Relaxed surfaces of MnMoO4 (I41md)

Miller indices refer to the conventional cell with roughly a = 6.7 Å, c = 6.2 Å. A slab's termination, or an adsorbate's site, needn't be the most stable one. Unless it was free, the lattice is the bulk crystal's, which may come from another functional.

A (100) slab (8 Mn, 8 Mo and 32 O atoms, net moment 40 μB), relaxed in r2SCAN:
48
Lattice="6.1389 0 0 0 6.4746 0 0 0 26.8979" pbc="T T F"
O 4.247 0 6.682
O 1.459 0 7.185
Mo 3.083 0 7.929
O 3.086 1.964 8.236
O 5.922 1.981 8.186
O 3.086 4.511 8.236
O 5.922 4.494 8.186
Mn 5.963 0 8.253
Mn 1.427 3.237 8.512
Mo 4.559 3.237 8.682
O 4.423 0 9.421
O 1.47 0 9.734
O 4.611 3.237 10.44
O 1.273 3.237 10.562
Mo 1.57 0 11.497
Mn 4.583 0 11.488
O 2.891 1.266 11.721
O 2.891 5.209 11.721
O 0.07 1.291 11.821
Mn 2.999 3.237 11.845
O 0.07 5.184 11.821
Mo 0.106 3.237 12.044
O 4.686 3.237 13.036
O 1.388 3.237 13.26
O 4.457 0 13.638
O 1.617 0 13.862
Mo 3.176 0 14.854
Mn 6.069 0 15.053
O 3.14 1.947 15.077
O 3.14 4.528 15.077
O 5.96 1.972 15.177
O 5.96 4.503 15.177
Mn 1.513 3.237 15.41
Mo 4.639 3.237 15.4
O 4.342 0 16.336
O 1.541 0 16.457
O 4.539 3.237 17.164
O 1.353 3.237 17.477
Mo 1.49 0 18.216
Mn 4.496 0 18.386
Mn 2.893 3.237 18.645
O 0.016 1.274 18.662
O 2.852 1.256 18.712
O 0.016 5.201 18.662
O 2.852 5.218 18.712
Mo 0.014 3.237 18.969
O 4.528 3.237 19.713
O 1.178 3.237 20.216

A (110) slab (6 Mn, 6 Mo and 24 O atoms, net moment 30 μB), relaxed in r2SCAN:
36
Lattice="5.512 0 0 -2.0934 5.099 0 0 0 27.8683" pbc="T T F"
O 0.285 1.025 6.596
O 1.763 4.164 6.83
Mn 0.716 2.689 7.683
Mo 3.09 4.907 7.709
O -1.366 3.497 8.12
O 1.671 0.957 8.808
O 4.487 0.718 9.134
O 0.931 3.649 9.436
Mo 2.558 0.211 10.132
Mn -0.987 2.687 10.189
O 3.008 1.725 11.104
O -0.863 4.61 11.11
O 0.247 2.05 11.724
O 1.943 4.262 11.812
Mn 0.072 0.147 12.75
Mo 1.59 2.694 12.709
O 1.969 1.048 13.471
O 3.423 3.361 13.708
O 0.667 3.361 14.123
O 4.725 1.049 14.36
Mn 2.828 0.147 15.081
Mo 4.345 2.694 15.122
O -0.812 4.261 16.019
O 3.003 2.051 16.108
O 0.253 1.725 16.727
O 1.893 4.61 16.722
Mn 1.768 2.688 17.643
Mo 5.313 0.212 17.7
O 3.686 3.65 18.398
O 1.728 0.72 18.699
O 4.426 0.958 19.023
O 1.387 3.499 19.712
Mn 3.472 2.69 20.15
Mo 0.331 4.909 20.123
O -0.996 4.166 21.003
O 3.039 1.026 21.236

A (110) slab (18 Mn, 18 Mo and 72 O atoms, net moment 90 μB), relaxed in r2SCAN:
108
Lattice="6.1389 0 0 3.0694 13.7348 0 0 0 27.8683" pbc="T T F"
O 4.074 4.878 6.621
O 7.227 9.366 6.6
O 3.877 0.738 6.724
O 0.448 0.55 6.802
O 1.38 5.443 6.84
O 4.496 9.84 6.795
Mn 2.168 0.927 7.734
Mo 2.724 4.754 7.74
Mn 5.716 5.452 7.697
Mo 5.86 9.207 7.704
Mn 2.737 9.653 7.712
Mo 5.183 0.366 7.858
O 2.136 3.113 8.22
O 5.234 7.558 8.151
O 8.05 12.419 8.334
O 4.856 3.787 8.834
O 7.856 8.19 8.834
O 4.881 12.831 8.768
O 6.134 10.306 9.122
O 3.782 1.219 9.213
O 3.134 5.826 9.158
O 6.213 1.367 9.252
O 3.481 10.437 9.355
O 6.677 5.744 9.463
Mo 4.799 2.583 10.107
Mo 4.687 11.699 10.07
Mn 1.701 2.381 10.239
Mn 4.752 6.856 10.209
Mo 1.597 7.06 10.205
Mn 7.832 11.435 10.167
O 3.387 3.169 11.091
O 3.119 7.583 11.133
O 6.407 7.8 11.139
O 6.18 12.15 11.086
O 3.377 12.412 11.068
O 6.216 3.114 11.179
O 1.872 0.907 11.648
O 4.931 5.479 11.737
O 7.963 10.05 11.686
O 4.652 0.725 11.762
O 1.59 5.339 11.829
O 4.606 9.873 11.753
Mo 3.148 0.153 12.65
Mn 3.258 4.522 12.735
Mo 6.216 4.728 12.726
Mn 6.291 9.186 12.723
Mo 3.117 9.313 12.678
Mn 3.258 13.716 12.7
O 5.04 12.681 13.431
O 5.048 3.52 13.503
O 1.97 8.099 13.477
O 1.64 3.591 13.715
O 4.706 8.184 13.677
O 7.78 12.754 13.683
O 3.178 1.3 14.059
O 6.247 5.886 14.135
O 3.165 10.475 14.073
O 0.443 1.219 14.314
O 3.521 5.818 14.305
O 6.559 10.395 14.315
Mn 4.758 11.478 15.038
Mn 4.795 2.229 15.066
Mo 1.613 2.42 15.119
Mn 1.719 6.847 15.073
Mo 4.673 7.035 15.081
Mo 7.729 11.608 15.09
O 3.119 2.982 15.994
O 6.187 7.655 15.986
O 3.079 12.166 16.013
O 6.479 3.179 16.118
O 3.382 7.779 16.072
O 6.437 12.358 16.074
O 4.685 5.408 16.629
O 4.867 10.111 16.647
O 1.576 0.706 16.675
O 4.913 0.959 16.706
O 1.858 5.455 16.699
O 7.719 9.889 16.656
Mn 6.312 4.649 17.537
Mn 3.208 9.169 17.589
Mo 6.191 9.359 17.576
Mn 6.298 13.722 17.601
Mo 0.089 0.25 17.705
Mo 3.266 4.884 17.694
O 5.115 8.062 18.331
O 8.093 12.721 18.416
O 4.679 3.654 18.535
O 2.251 3.504 18.567
O 7.724 8.117 18.632
O 4.605 12.604 18.649
O 6.42 1.388 19
O 3.315 6.082 18.97
O 6.317 10.488 18.953
O 3.449 0.964 19.438
O 6.742 5.398 19.566
O 3.687 9.87 19.648
Mo 3.65 2.644 19.92
Mo 7.324 7.043 20.048
Mn 6.771 3.217 20.051
Mn 4.171 7.762 20.099
Mo 4.325 11.518 20.078
Mn 7.344 11.949 20.063
O 5.976 7.726 20.946
O 5.052 2.823 20.978
O 2.964 12.164 20.98
O 2.342 3.012 21.055
O 2.531 7.18 21.171
O 5.693 11.679 21.181
